Relaxed structures from a DFT study of these cases:
- H2O adsorbed on a full inhibitor layer of aniline (bound by aniline → C6H6N* + ½ H2; 2.0 per nm²) on bare Co(0001)
- the reaction C6H6N* + H2O → aniline + OH* at a full inhibitor layer of aniline (bound by aniline → C6H6N* + ½ H2; 2.0 per nm²) on bare Co(0001)

They can include metastable forms and reference structures, such as a clean host or a free molecule. Learned potentials proposed many of the starting structures, and made any amorphous part.

A slab (C18Co112H20N3O, net moment 199.2 μB), relaxed in r2SCAN+rVV10 with the first 56 atoms held:
154
Lattice="13.0347 0 0 -6.5174 11.2884 0 0 0 25" pbc="T T F"
Co 3.724 0.537 6
Co 10.242 0.537 6
Co -0.466 1.344 6
Co 6.052 1.344 6
Co 1.862 2.15 6
Co 8.38 2.15 6
Co 4.19 2.957 6
Co 10.707 2.957 6
Co 0 3.763 6
Co 6.517 3.763 6
Co 2.328 4.569 6
Co 8.845 4.569 6
Co -1.862 5.375 6
Co 4.655 5.375 6
Co 0.465 6.182 6
Co 6.983 6.182 6
Co -3.724 6.988 6
Co 2.793 6.988 6
Co -1.397 7.794 6
Co 5.121 7.794 6
Co 0.931 8.601 6
Co 7.448 8.601 6
Co -3.259 9.407 6
Co 3.259 9.407 6
Co -0.931 10.213 6
Co 5.586 10.213 6
Co -5.121 11.02 6
Co 1.397 11.02 6
Co 5.121 0.269 8.001
Co 11.638 0.269 8.001
Co 0.931 1.075 8.001
Co 7.448 1.075 8.001
Co 3.259 1.881 8.001
Co 9.776 1.881 8.001
Co -0.931 2.688 8.001
Co 5.586 2.688 8.001
Co 1.397 3.494 8.001
Co 7.914 3.494 8.001
Co 3.724 4.3 8.001
Co 10.242 4.3 8.001
Co -0.465 5.107 8.001
Co 6.052 5.107 8.001
Co 1.862 5.913 8.001
Co 8.38 5.913 8.001
Co -2.328 6.719 8.001
Co 4.19 6.719 8.001
Co 0 7.526 8.001
Co 6.517 7.526 8.001
Co -4.19 8.332 8.001
Co 2.328 8.332 8.001
Co -1.862 9.138 8.001
Co 4.655 9.138 8.001
Co 0.466 9.945 8.001
Co 6.983 9.945 8.001
Co -3.724 10.751 8.001
Co 2.793 10.751 8.001
Co 6.499 3.749 10.04
Co -1.853 5.369 10.044
Co 4.66 5.388 10.049
Co 7.01 6.17 10.041
Co -3.738 6.997 10.044
Co -1.364 7.795 10.046
Co 5.118 7.797 10.03
Co -3.259 9.409 10.011
Co 5.593 10.222 10.048
Co 1.389 11.033 10.04
Co 3.725 0.517 10.074
Co 10.253 0.572 10.056
Co 6.039 1.343 10.109
Co -0.454 1.363 10.057
Co 1.854 2.146 10.099
Co 8.4 2.134 10.07
Co 4.188 2.936 10.055
Co 10.7 2.972 10.066
Co 0.034 3.785 10.058
Co 2.327 4.571 10.05
Co 8.88 4.581 10.07
Co 0.49 6.219 10.077
Co 2.792 7.019 10.085
Co 0.943 8.597 10.104
Co 7.435 8.627 10.051
Co 3.238 9.409 10.055
Co -0.922 10.235 10.062
Co -5.153 11.036 10.123
Co -0.914 2.723 11.925
Co 7.896 3.535 11.897
Co 3.785 4.272 11.937
Co -2.36 6.739 11.913
Co 6.506 7.5 11.919
Co -4.214 8.336 11.944
Co -1.877 9.14 11.908
Co 4.651 9.166 11.926
Co 2.798 10.806 11.927
Co 11.64 0.288 11.952
Co 7.429 1.084 12.049
Co 3.303 1.842 11.994
Co -0.464 5.13 11.952
Co 6.056 5.122 11.973
Co 1.917 5.919 12
Co 4.245 6.742 11.994
Co 0.468 9.971 11.985
Co -3.755 10.68 11.969
Co 5.111 0.239 12.134
Co 0.889 1.108 12.14
Co 9.784 1.955 12.133
Co 5.605 2.688 12.075
Co 1.426 3.486 12.08
Co 10.319 4.348 12.096
Co 8.387 5.923 12.079
Co -0.055 7.543 12.119
Co 2.37 8.388 12.146
Co 6.924 9.875 12.131
N 6.692 2.124 13.685
N 2.18 4.506 13.704
N 4.018 0.819 13.797
C 7.776 3 13.885
C 7.526 4.418 13.861
C 0.416 6.159 13.927
C 2.742 0.264 13.96
H 3.137 4.333 14.037
C 1.818 5.825 13.968
C 2.782 6.899 14.008
C -3.905 10.13 14.006
C 1.575 1.101 14.144
C 9.124 2.512 14.094
H 6.495 4.72 14.084
C 9.935 4.872 14.135
H -0.268 5.332 14.145
C 8.583 5.374 14.083
C -0.015 7.508 14.145
C 0.961 8.56 14.104
C -5.225 9.542 14.106
C 0.291 0.511 14.199
H 4.115 1.737 14.232
C 10.193 3.468 14.166
H 3.824 6.644 14.226
C 2.355 8.254 14.191
C 6.658 10.365 14.177
H -3.042 9.552 14.326
H 6.571 1.427 14.42
H 7.733 8.513 14.439
H 0.633 9.554 14.401
H 9.249 1.53 14.542
H 1.718 2.121 14.484
H 11.161 3.136 14.527
H -2.337 5.54 14.521
H 5.729 9.941 14.54
H -0.545 1.103 14.555
H 8.352 6.292 14.613
H -0.998 7.713 14.553
H 3.04 8.991 14.591
H -1.325 11.268 14.952
O -0.612 11.009 15.58
H -0.986 11.145 16.455

A slab (C18Co112H20N3O, net moment 199.3 μB), relaxed in r2SCAN+rVV10 with the first 56 atoms held:
154
Lattice="13.0347 0 0 -6.5174 11.2884 0 0 0 25" pbc="T T F"
Co 3.724 0.537 6
Co 10.242 0.537 6
Co -0.466 1.344 6
Co 6.052 1.344 6
Co 1.862 2.15 6
Co 8.38 2.15 6
Co 4.19 2.957 6
Co 10.707 2.957 6
Co 0 3.763 6
Co 6.517 3.763 6
Co 2.328 4.569 6
Co 8.845 4.569 6
Co -1.862 5.375 6
Co 4.655 5.375 6
Co 0.465 6.182 6
Co 6.983 6.182 6
Co -3.724 6.988 6
Co 2.793 6.988 6
Co -1.397 7.794 6
Co 5.121 7.794 6
Co 0.931 8.601 6
Co 7.448 8.601 6
Co -3.259 9.407 6
Co 3.259 9.407 6
Co -0.931 10.213 6
Co 5.586 10.213 6
Co -5.121 11.02 6
Co 1.397 11.02 6
Co 5.121 0.269 8.001
Co 11.638 0.269 8.001
Co 0.931 1.075 8.001
Co 7.448 1.075 8.001
Co 3.259 1.881 8.001
Co 9.776 1.881 8.001
Co -0.931 2.688 8.001
Co 5.586 2.688 8.001
Co 1.397 3.494 8.001
Co 7.914 3.494 8.001
Co 3.724 4.3 8.001
Co 10.242 4.3 8.001
Co -0.465 5.107 8.001
Co 6.052 5.107 8.001
Co 1.862 5.913 8.001
Co 8.38 5.913 8.001
Co -2.328 6.719 8.001
Co 4.19 6.719 8.001
Co 0 7.526 8.001
Co 6.517 7.526 8.001
Co -4.19 8.332 8.001
Co 2.328 8.332 8.001
Co -1.862 9.138 8.001
Co 4.655 9.138 8.001
Co 0.466 9.945 8.001
Co 6.983 9.945 8.001
Co -3.724 10.751 8.001
Co 2.793 10.751 8.001
Co 10.258 0.552 10.038
Co 4.198 2.933 10.045
Co 2.33 4.57 10.049
Co 4.665 5.388 10.042
Co 7.01 6.181 10.047
Co -3.74 7.002 10.048
Co -1.369 7.788 10.048
Co 5.117 7.797 10.026
Co 7.433 8.636 10.047
Co -3.256 9.414 10.005
Co 3.736 0.525 10.08
Co 6.051 1.335 10.12
Co -0.449 1.356 10.055
Co 1.862 2.146 10.104
Co 8.383 2.139 10.053
Co 10.706 2.979 10.054
Co 0.035 3.782 10.058
Co 6.507 3.755 10.051
Co 8.868 4.601 10.083
Co -1.856 5.366 10.052
Co 0.486 6.212 10.081
Co 2.79 7.015 10.087
Co 0.941 8.59 10.109
Co 3.236 9.399 10.055
Co -0.919 10.231 10.059
Co 5.593 10.221 10.054
Co -5.15 11.039 10.122
Co 1.394 11.035 10.052
Co -0.9 2.714 11.917
Co 7.95 3.511 11.921
Co 3.792 4.27 11.922
Co -2.379 6.726 11.922
Co 6.492 7.528 11.915
Co -4.219 8.366 11.927
Co -1.879 9.136 11.903
Co 4.649 9.159 11.931
Co 2.799 10.783 11.935
Co 11.654 0.272 11.958
Co 3.334 1.857 12.016
Co 9.818 1.883 11.977
Co -0.484 5.119 11.958
Co 6.057 5.134 11.97
Co 1.911 5.914 12.003
Co 4.237 6.74 11.986
Co 0.469 9.97 11.992
Co -3.746 10.693 11.959
Co 5.131 0.232 12.144
Co 0.899 1.118 12.142
Co 7.442 1.08 12.087
Co 5.634 2.688 12.062
Co 1.424 3.49 12.075
Co 10.289 4.294 12.098
Co 8.362 5.972 12.11
Co -0.07 7.537 12.119
Co 2.361 8.383 12.163
Co 6.931 9.887 12.152
N 4.066 0.89 13.725
N 6.805 2.214 13.662
N 2.143 4.502 13.707
C 2.8 0.326 13.938
C 9.148 3.068 13.906
C 7.725 3.271 13.9
C 7.268 4.63 13.912
C 0.376 6.156 13.921
H 3.101 4.331 14.036
C 1.778 5.817 13.972
C 2.746 6.886 14.025
C -3.852 10.194 13.999
C 1.634 1.164 14.141
H 9.501 2.047 14.09
H 6.194 4.79 14.083
H -0.319 5.337 14.135
C -0.049 7.506 14.146
C 0.933 8.549 14.127
C -5.173 9.612 14.114
C 0.35 0.581 14.218
C 10.065 4.145 14.157
C 9.564 5.478 14.191
C 8.164 5.723 14.161
H 3.784 6.626 14.248
C 2.324 8.239 14.215
C 6.71 10.436 14.195
H 8.592 0.088 14.317
H 4.278 1.69 14.316
H -2.985 9.62 14.312
H 0.621 9.548 14.422
H 6.59 1.644 14.477
H 1.783 2.187 14.464
H -2.812 6.278 14.515
H -1.033 7.712 14.546
H 7.789 8.591 14.467
H -0.477 1.184 14.577
H -1.997 3.918 14.576
H 7.765 6.643 14.566
H 3.001 8.972 14.628
H 5.787 10.011 14.57
H 9.743 0.011 15.309
O 8.782 0.053 15.274

A slab (C18Co112H18N3, net moment 199.4 μB), relaxed in r2SCAN+rVV10 with the first 56 atoms held:
151
Lattice="13.0347 0 0 -6.5174 11.2884 0 0 0 25" pbc="T T F"
Co 3.724 0.537 6
Co 10.242 0.537 6
Co -0.466 1.344 6
Co 6.052 1.344 6
Co 1.862 2.15 6
Co 8.38 2.15 6
Co 4.19 2.957 6
Co 10.707 2.957 6
Co 0 3.763 6
Co 6.517 3.763 6
Co 2.328 4.569 6
Co 8.845 4.569 6
Co -1.862 5.375 6
Co 4.655 5.375 6
Co 0.465 6.182 6
Co 6.983 6.182 6
Co -3.724 6.988 6
Co 2.793 6.988 6
Co -1.397 7.794 6
Co 5.121 7.794 6
Co 0.931 8.601 6
Co 7.448 8.601 6
Co -3.259 9.407 6
Co 3.259 9.407 6
Co -0.931 10.213 6
Co 5.586 10.213 6
Co -5.121 11.02 6
Co 1.397 11.02 6
Co 5.121 0.269 8.001
Co 11.638 0.269 8.001
Co 0.931 1.075 8.001
Co 7.448 1.075 8.001
Co 3.259 1.881 8.001
Co 9.776 1.881 8.001
Co -0.931 2.688 8.001
Co 5.586 2.688 8.001
Co 1.397 3.494 8.001
Co 7.914 3.494 8.001
Co 3.724 4.3 8.001
Co 10.242 4.3 8.001
Co -0.465 5.107 8.001
Co 6.052 5.107 8.001
Co 1.862 5.913 8.001
Co 8.38 5.913 8.001
Co -2.328 6.719 8.001
Co 4.19 6.719 8.001
Co 0 7.526 8.001
Co 6.517 7.526 8.001
Co -4.19 8.332 8.001
Co 2.328 8.332 8.001
Co -1.862 9.138 8.001
Co 4.655 9.138 8.001
Co 0.466 9.945 8.001
Co 6.983 9.945 8.001
Co -3.724 10.751 8.001
Co 2.793 10.751 8.001
Co 10.257 0.555 10.039
Co 6.506 3.769 10.047
Co 2.329 4.574 10.05
Co -1.862 5.36 10.047
Co 4.668 5.395 10.035
Co -1.37 7.778 10.046
Co 5.126 7.807 10.026
Co 7.445 8.639 10.049
Co -3.257 9.425 10.029
Co -0.911 10.211 10.024
Co 3.705 0.555 10.07
Co -0.448 1.357 10.05
Co 6.07 1.35 10.072
Co 8.377 2.134 10.075
Co 1.875 2.157 10.14
Co 4.193 2.931 10.058
Co 10.7 2.976 10.055
Co 0.037 3.779 10.06
Co 8.856 4.599 10.098
Co 0.489 6.208 10.077
Co 7.008 6.187 10.055
Co -3.743 7.002 10.052
Co 2.796 7.016 10.082
Co 0.945 8.583 10.112
Co 3.239 9.403 10.056
Co 5.598 10.231 10.056
Co -5.129 11.038 10.122
Co 1.392 11.03 10.057
Co 5.132 0.21 11.91
Co -0.916 2.725 11.914
Co 7.921 3.504 11.943
Co 3.79 4.283 11.906
Co -2.386 6.724 11.92
Co 6.507 7.539 11.915
Co -4.204 8.363 11.95
Co -1.854 9.12 11.9
Co 4.66 9.166 11.926
Co 2.801 10.791 11.936
Co 11.642 0.284 11.969
Co 9.799 1.884 11.988
Co 5.626 2.665 12.03
Co -0.5 5.131 11.953
Co 6.056 5.137 11.974
Co 1.911 5.933 12
Co 4.246 6.748 11.981
Co 0.484 9.952 11.995
Co -3.678 10.715 12.019
Co 7.407 1.045 12.126
Co 0.887 1.13 12.092
Co 3.339 1.878 12.114
Co 1.404 3.535 12.09
Co 10.271 4.296 12.089
Co 8.36 5.97 12.14
Co -0.074 7.522 12.123
Co 6.96 9.928 12.093
Co 2.376 8.39 12.159
N 6.792 2.16 13.671
N 2.115 4.608 13.731
C 9.088 3.029 13.894
C 7.667 3.24 13.929
H 3.098 4.495 14.008
C 7.217 4.602 13.973
C 1.748 5.924 13.976
C 0.344 6.265 13.957
C 2.726 6.987 14.035
C -4.611 9.715 14.015
C 0.144 0.118 14.147
C 2.53 0.836 14.11
H 9.431 1.997 14.068
C 10.016 4.103 14.139
H 6.144 4.775 14.125
C -0.067 7.621 14.149
C 0.925 8.659 14.083
C -3.605 10.734 14.057
C 1.117 1.157 14.166
N 3.514 1.773 14.176
C 9.519 5.439 14.208
H -0.351 5.455 14.193
C 8.122 5.69 14.207
C 2.316 8.345 14.205
H -4.293 8.692 14.227
C 7.037 10.03 14.153
H 3.758 6.717 14.269
H 0.612 9.675 14.33
H 12.149 0.369 14.396
H 6.059 1.995 14.36
H -2.603 10.488 14.395
H 0.836 2.149 14.505
H 3.096 2.644 14.493
H -2.844 6.23 14.53
H -1.051 7.85 14.54
H 6.34 9.28 14.507
H -2.044 3.868 14.551
H 7.734 6.625 14.594
H 3.005 9.083 14.596

A slab (C12Co112H13N2O, net moment 200 μB), relaxed in r2SCAN+rVV10 with the first 56 atoms held:
140
Lattice="13.0347 0 0 -6.5174 11.2884 0 0 0 25" pbc="T T F"
Co 3.724 0.537 6
Co 10.242 0.537 6
Co -0.466 1.344 6
Co 6.052 1.344 6
Co 1.862 2.15 6
Co 8.38 2.15 6
Co 4.19 2.957 6
Co 10.707 2.957 6
Co 0 3.763 6
Co 6.517 3.763 6
Co 2.328 4.569 6
Co 8.845 4.569 6
Co -1.862 5.375 6
Co 4.655 5.375 6
Co 0.465 6.182 6
Co 6.983 6.182 6
Co -3.724 6.988 6
Co 2.793 6.988 6
Co -1.397 7.794 6
Co 5.121 7.794 6
Co 0.931 8.601 6
Co 7.448 8.601 6
Co -3.259 9.407 6
Co 3.259 9.407 6
Co -0.931 10.213 6
Co 5.586 10.213 6
Co -5.121 11.02 6
Co 1.397 11.02 6
Co 5.121 0.269 8.001
Co 11.638 0.269 8.001
Co 0.931 1.075 8.001
Co 7.448 1.075 8.001
Co 3.259 1.881 8.001
Co 9.776 1.881 8.001
Co -0.931 2.688 8.001
Co 5.586 2.688 8.001
Co 1.397 3.494 8.001
Co 7.914 3.494 8.001
Co 3.724 4.3 8.001
Co 10.242 4.3 8.001
Co -0.465 5.107 8.001
Co 6.052 5.107 8.001
Co 1.862 5.913 8.001
Co 8.38 5.913 8.001
Co -2.328 6.719 8.001
Co 4.19 6.719 8.001
Co 0 7.526 8.001
Co 6.517 7.526 8.001
Co -4.19 8.332 8.001
Co 2.328 8.332 8.001
Co -1.862 9.138 8.001
Co 4.655 9.138 8.001
Co 0.466 9.945 8.001
Co 6.983 9.945 8.001
Co -3.724 10.751 8.001
Co 2.793 10.751 8.001
Co 3.743 0.537 10.038
Co 10.251 0.553 10.038
Co -0.461 1.355 10.043
Co 4.21 2.955 10.044
Co -3.732 6.996 10.049
Co 5.131 7.805 10.044
Co 7.451 8.625 10.035
Co -3.234 9.411 10.049
Co 5.587 10.231 10.045
Co -5.119 11.034 10.037
Co 6.054 1.347 10.107
Co 8.384 2.14 10.056
Co 1.864 2.169 10.06
Co 10.713 2.98 10.064
Co 0.037 3.775 10.078
Co 6.511 3.763 10.056
Co 2.33 4.564 10.065
Co 8.871 4.599 10.093
Co -1.851 5.37 10.055
Co 4.665 5.393 10.053
Co 0.488 6.21 10.072
Co 7.01 6.188 10.064
Co 2.796 7.016 10.089
Co -1.371 7.808 10.09
Co 0.945 8.592 10.119
Co 3.249 9.4 10.066
Co -0.922 10.215 10.106
Co 1.382 11.027 10.056
Co 3.261 1.855 11.936
Co -0.895 2.684 11.946
Co 7.924 3.51 11.934
Co 3.793 4.258 11.948
Co -2.37 6.736 11.931
Co 6.523 7.564 11.949
Co -4.207 8.364 11.947
Co -3.788 10.765 11.934
Co 2.807 10.791 11.935
Co 11.65 0.28 11.974
Co 0.926 1.078 11.974
Co 9.813 1.884 11.982
Co -0.483 5.107 11.965
Co 6.066 5.135 11.974
Co 1.918 5.904 11.999
Co 4.254 6.739 11.997
Co 4.685 9.18 11.956
Co 0.516 9.962 12.027
Co 6.981 9.952 11.979
Co 5.046 0.254 12.063
Co 7.439 1.082 12.058
Co 5.586 2.634 12.104
Co 1.414 3.46 12.126
Co 10.294 4.289 12.105
Co 8.374 5.965 12.119
Co -0.033 7.51 12.102
Co -1.922 9.127 12.077
Co 2.391 8.387 12.155
O -1.359 10.311 13.612
N 6.789 2.147 13.654
N 2.169 4.472 13.693
C 9.123 2.981 13.912
C 7.704 3.209 13.907
C 7.269 4.577 13.926
C 0.444 6.171 13.927
C 1.837 5.795 13.968
C 2.829 6.843 14.014
H 9.462 1.947 14.076
H 3.086 4.226 14.079
H 6.198 4.755 14.09
H -0.271 5.371 14.148
C 0.056 7.532 14.139
C 1.064 8.553 14.123
C 10.057 4.046 14.16
C 9.58 5.387 14.194
C 8.183 5.66 14.167
H 3.865 6.558 14.223
C 2.446 8.208 14.204
H -2.121 10.469 14.183
H 0.761 9.556 14.412
H 6.45 1.65 14.473
H -2.782 6.176 14.516
H -0.924 7.774 14.528
H -2 3.801 14.557
H 7.809 6.599 14.555
H 3.165 8.923 14.584

A slab (C12Co112H13N2O, net moment 199.9 μB), relaxed in r2SCAN+rVV10 with the first 56 atoms held:
140
Lattice="13.0347 0 0 -6.5174 11.2884 0 0 0 25" pbc="T T F"
Co 3.724 0.538 6
Co 10.242 0.538 6
Co -0.466 1.344 6
Co 6.052 1.344 6
Co 1.862 2.15 6
Co 8.38 2.15 6
Co 4.19 2.956 6
Co 10.707 2.956 6
Co 0 3.763 6
Co 6.517 3.763 6
Co 2.328 4.569 6
Co 8.845 4.569 6
Co -1.862 5.375 6
Co 4.655 5.375 6
Co 0.466 6.182 6
Co 6.983 6.182 6
Co -3.724 6.988 6
Co 2.793 6.988 6
Co -1.397 7.794 6
Co 5.121 7.794 6
Co 0.931 8.601 6
Co 7.448 8.601 6
Co -3.259 9.407 6
Co 3.259 9.407 6
Co -0.931 10.213 6
Co 5.586 10.213 6
Co -5.121 11.02 6
Co 1.397 11.02 6
Co 5.121 0.269 8.001
Co 11.638 0.269 8.001
Co 0.931 1.075 8.001
Co 7.448 1.075 8.001
Co 3.259 1.881 8.001
Co 9.776 1.881 8.001
Co -0.931 2.688 8.001
Co 5.586 2.688 8.001
Co 1.397 3.494 8.001
Co 7.914 3.494 8.001
Co 3.724 4.3 8.001
Co 10.242 4.3 8.001
Co -0.466 5.107 8.001
Co 6.052 5.107 8.001
Co 1.862 5.913 8.001
Co 8.38 5.913 8.001
Co -2.328 6.719 8.001
Co 4.19 6.719 8.001
Co 0 7.526 8.001
Co 6.517 7.526 8.001
Co -4.19 8.332 8.001
Co 2.328 8.332 8.001
Co -1.862 9.138 8.001
Co 4.655 9.138 8.001
Co 0.466 9.945 8.001
Co 6.983 9.945 8.001
Co -3.724 10.751 8.001
Co 2.793 10.751 8.001
Co 3.728 0.529 10.041
Co 10.255 0.553 10.041
Co -0.453 1.349 10.039
Co 0.466 6.207 10.048
Co 5.13 7.804 10.039
Co 5.591 10.228 10.037
Co 6.061 1.357 10.088
Co 8.383 2.132 10.068
Co 1.871 2.17 10.059
Co 4.205 2.968 10.061
Co 10.711 2.974 10.064
Co 0.035 3.77 10.067
Co 6.506 3.76 10.064
Co 2.342 4.569 10.075
Co 8.869 4.592 10.085
Co -1.854 5.36 10.059
Co 4.651 5.381 10.073
Co 7.002 6.182 10.057
Co -3.731 7.001 10.067
Co 2.805 7.023 10.061
Co -1.38 7.797 10.08
Co 0.951 8.581 10.1
Co 7.464 8.619 10.052
Co -3.249 9.411 10.088
Co 3.248 9.411 10.062
Co -0.923 10.202 10.05
Co -5.101 11.024 10.06
Co 1.389 11.032 10.051
Co 5.115 0.245 11.939
Co 3.29 1.839 11.939
Co -0.883 2.685 11.945
Co 7.929 3.503 11.931
Co 1.876 5.948 11.924
Co -2.346 6.694 11.925
Co 6.508 7.562 11.938
Co 4.672 9.182 11.949
Co 2.795 10.795 11.941
Co 11.645 0.29 11.974
Co 0.935 1.074 11.968
Co 9.81 1.887 11.988
Co -0.448 5.088 11.964
Co 6.049 5.126 11.97
Co 4.232 6.737 11.985
Co -4.244 8.33 12.04
Co -1.83 9.142 12.039
Co 0.474 9.967 11.974
Co 6.951 9.969 11.962
Co 7.414 1.061 12.111
Co 5.584 2.641 12.11
Co 1.437 3.444 12.107
Co 3.759 4.247 12.08
Co 10.298 4.285 12.107
Co 8.359 5.955 12.098
Co -0.039 7.524 12.114
Co 2.374 8.396 12.127
Co -3.75 10.794 12.057
O -3.262 9.366 13.433
N 2.443 4.35 13.624
N 6.791 2.196 13.67
C 9.125 3.024 13.921
C 7.708 3.258 13.909
C 7.272 4.626 13.916
C 1.987 5.671 13.892
C 0.58 5.986 13.904
C 2.903 6.782 13.904
H 9.46 1.992 14.098
H 6.199 4.803 14.083
H -0.104 5.148 14.092
H 3.962 6.549 14.084
C 0.111 7.325 14.149
C 10.06 4.09 14.158
C 9.585 5.433 14.172
C 8.188 5.709 14.151
C 2.457 8.126 14.156
C 1.057 8.397 14.151
H -3.412 9.654 14.337
H 2.615 3.77 14.44
H 6.406 1.757 14.5
H -2.776 6.225 14.483
H 7.816 6.652 14.531
H 0.719 9.383 14.459
H -1.999 3.85 14.564
H -0.872 7.487 14.574
H 3.152 8.855 14.554
